Relaxed surfaces of Y3CuSnS7 (P63)

Miller indices refer to the conventional cell with roughly a = 9.7 Å, c = 6.2 Å. A slab's termination, or an adsorbate's site, needn't be the most stable one. Unless it was free, the lattice is the bulk crystal's, which may come from another functional.

A (10-11) slab (6 Cu, 42 S, 6 Sn and 18 Y atoms), relaxed in r2SCAN with the first 32 atoms held:
72
Lattice="9.7365 0 0 4.8682 10.5008 0 0 0 30.6003" pbc="T T F"
Sn 4.868 3.04 11.823
Y 10.004 3.1 12.284
S 11.571 8.691 12.675
S 7.763 8.498 12.819
S 9.736 0.338 12.899
Cu 9.736 7.834 13.566
S 4.868 4.46 13.737
Y 12.5 6.37 13.754
Y 7.239 5.998 14.03
S 8.005 2.956 14.378
Y 7.365 0.173 14.457
S 4.729 0.841 14.605
S 1.923 2.69 14.576
S 9.875 5.947 14.712
S 5.06 7.792 14.686
Y 6.972 10.302 14.732
Sn 9.736 2.648 16.011
Cu 9.736 9.699 16.079
Y 4.601 3.072 16.202
S 9.545 0.281 16.363
S 2.945 5.384 16.473
S 11.71 8.791 16.498
S 7.902 8.598 16.642
S 6.6 5.118 16.671
Sn 4.868 6.77 16.849
Y 10.004 6.83 17.31
S 6.703 1.92 17.701
S 2.895 1.727 17.844
S 9.736 4.068 17.925
Cu 4.868 1.063 18.592
S 4.868 8.19 18.762
Y 12.5 10.1 18.78
S 11.929 4.995 7.842
S 7.726 4.606 7.934
Cu 9.86 4.439 8.36
S 4.777 0.902 8.505
Y 2.84 2.664 9.028
Y 7.036 2.202 9.119
S 12.706 9.742 9.31
S 9.848 2.456 9.547
S 9.61 7.54 9.506
S 6.874 9.406 9.46
S 5.072 4.156 9.718
Y 12.184 6.945 9.674
Y 7.083 6.52 9.781
Sn 4.882 9.54 10.787
Y 9.423 9.889 10.876
Cu 9.744 6.018 11.119
S 4.733 7.143 11.221
S 11.703 5.048 11.54
S 2.912 1.649 11.56
S 6.571 1.373 11.683
S 7.937 4.864 11.669
Y 7.178 9.74 19.226
S 9.893 9.442 19.403
S 8.015 6.575 19.477
Y 7.437 3.78 19.569
S 9.89 0.977 19.754
S 11.676 6.198 19.77
Y 1.912 3.272 19.874
S 4.783 4.527 20.01
Cu 4.769 2.585 21.005
Y 4.402 7 21.008
Sn 9.696 6.349 21.21
S 6.784 1.753 21.317
S 3.078 1.29 21.527
S 9.495 3.966 21.538
S 12.654 9.102 21.556
S 6.392 8.636 21.704
Y 10.117 10.164 21.889
Sn 9.776 0.16 22.171
S 9.731 7.756 23.083

A (11-22) slab (8 Cu, 56 S, 8 Sn and 24 Y atoms), relaxed in r2SCAN with the first 39 atoms held:
96
Lattice="11.5744 0 0 0 16.864 0 0 0 26.211" pbc="T T F"
Y 4.8 3.037 11.059
S 1.718 3.7 11.217
S 7.345 4.401 11.32
S 5.421 14.666 11.274
S 10.975 10.63 11.424
Cu 5.415 0 11.521
Cu 11.202 8.432 11.521
Y 3.255 7.145 12.052
Y 8.817 1.75 12.196
S 6.049 7.731 12.153
S 9.549 7.213 12.341
Y 2.924 15.114 12.264
S 11.514 0.701 12.36
S 3.645 0.979 12.416
Y 8.487 9.719 12.409
S 6.094 11.243 12.577
S 0.307 14.053 12.577
S 8.657 15.885 12.915
S 2.753 9.651 12.99
Sn 0.71 2.811 13.205
S 10.218 4.031 13.193
Sn 6.498 5.621 13.205
S 4.27 4.732 13.296
Y 6.942 13.827 13.402
Y 0.705 11.469 13.691
S 9.198 12.132 13.849
S 1.326 6.234 13.907
S 3.249 12.833 13.952
S 6.88 2.198 14.057
Cu 7.107 0 14.154
Cu 1.32 8.432 14.154
Y 10.734 15.577 14.684
Y 4.722 10.182 14.829
S 1.954 16.164 14.785
Y 10.404 6.682 14.897
Y 4.392 1.287 15.041
S 7.419 9.133 14.992
S 11.124 9.411 15.049
S 5.453 15.645 14.974
S 11.141 9.573 7.813
S 5.838 15.74 7.795
S 6.115 12.021 8.558
S 0.111 12.771 8.626
Cu 4.244 0.128 8.707
S 9.141 6.053 8.748
Cu 9.771 8.121 8.73
S 3.343 2.065 8.869
Y 4.301 13.958 8.875
Y 9.501 11.242 8.998
S 10.264 16.335 9.438
S 2.445 15.838 9.587
S 4.075 8.86 9.693
S 7.986 9.181 9.733
Y 1.426 9.928 9.713
S 10.172 2.813 9.812
S 4.385 5.465 9.824
Y 6.731 6.612 9.8
Y 7.599 15.692 9.815
Y 0.85 1.435 9.907
S 1.109 7.296 10.327
S 6.856 1.266 10.399
Sn 5.001 10.946 10.395
Sn 10.884 14.201 10.354
S 2.912 12.238 10.457
S 8.624 13.256 10.628
Y 10.795 5.233 10.764
S 2.109 2.926 15.101
S 7.909 5.454 15.109
S 4.672 7.49 15.801
S 10.278 1.119 15.924
S 6.212 12.326 15.935
S 0.246 13.23 15.893
Sn 2.51 14.056 15.932
Y 2.867 5.448 16.046
Sn 8.393 11.222 15.954
S 8.715 14.689 16.329
Y 7.892 3.006 16.538
S 5.077 3.684 16.475
S 2.63 10.585 16.666
S 10.502 4.279 16.768
Cu 2.944 8.436 16.789
Cu 8.627 16.841 16.799
Y 7.051 7.019 17.015
Y 0.785 2.254 17.247
Y 6.264 14.938 17.269
S 1.297 7.183 17.483
S 9.515 7.718 17.501
Y 0.216 9.611 17.474
S 3.029 0.776 17.552
S 6.796 0.738 17.754
S 3.763 14.105 17.928
S 9.568 11.19 17.981
S 2.145 4.194 18.513
Sn 4.178 2.696 18.585
S 7.482 4.914 18.561
Sn 9.96 5.61 18.89
